Relaxed structures from a DFT study of these cases:
- the sublimation VOF3(s) → VOF3(g); layered structure, 4 formula units per primitive cell
- the sublimation 2 VOF3(s) → V2F6O2(g); layered structure, 4 formula units per primitive cell
- gaseous VOF3 in the saturated vapor over solid VOF3; layered structure, 4 formula units per primitive cell
- gaseous V2F6O2 in the saturated vapor over solid VOF3; layered structure, 4 formula units per primitive cell
- gaseous V2F6O2, the dimer of VOF3; 4 formula units per primitive cell

They can include metastable forms, forms that only their symmetry keeps from distorting, and reference structures, such as a clean host or a free molecule. Many lattices were held, and may come from another functional.

The crystal (VOF3), relaxed in rev-vdW-DF2 with the lattice free:
{"group": "P2_1/c", "cell": {"a": 5.617, "b": 5.15, "c": 9.412, "beta": 90.84}, "sites": [["F", "4e", 0.0443, 0.2171, 0.2158], ["F", "4e", 0.1531, 0.6318, 0.0427], ["F", "4e", 0.4066, 0.5902, 0.8134], ["O", "4e", 0.2946, 0.1618, 0.945], ["V", "4e", 0.1709, 0.0926, 0.3775]]}

A free molecule (3 F, 1 O and 1 V atoms), relaxed in rev-vdW-DF2:
5
pbc="F F F"
O -0.295 1.036 -1.175
F 1.611 0.287 0.574
F -1.164 0.271 1.257
F -0.15 -1.601 -0.649
V -0.002 0.007 -0.008

A free molecule (6 F, 2 O and 2 V atoms), relaxed in rev-vdW-DF2:
10
pbc="F F F"
O -1.268 -2.219 -0.085
O 1.268 2.219 0.085
F 0.577 -1.983 -1.988
F -1.72 -0.663 -2.196
F -0.577 1.983 1.988
F 1.72 0.663 2.196
F 0.989 -0.569 0.09
F -0.989 0.569 -0.09
V -0.563 -1.133 -0.984
V 0.563 1.133 0.984
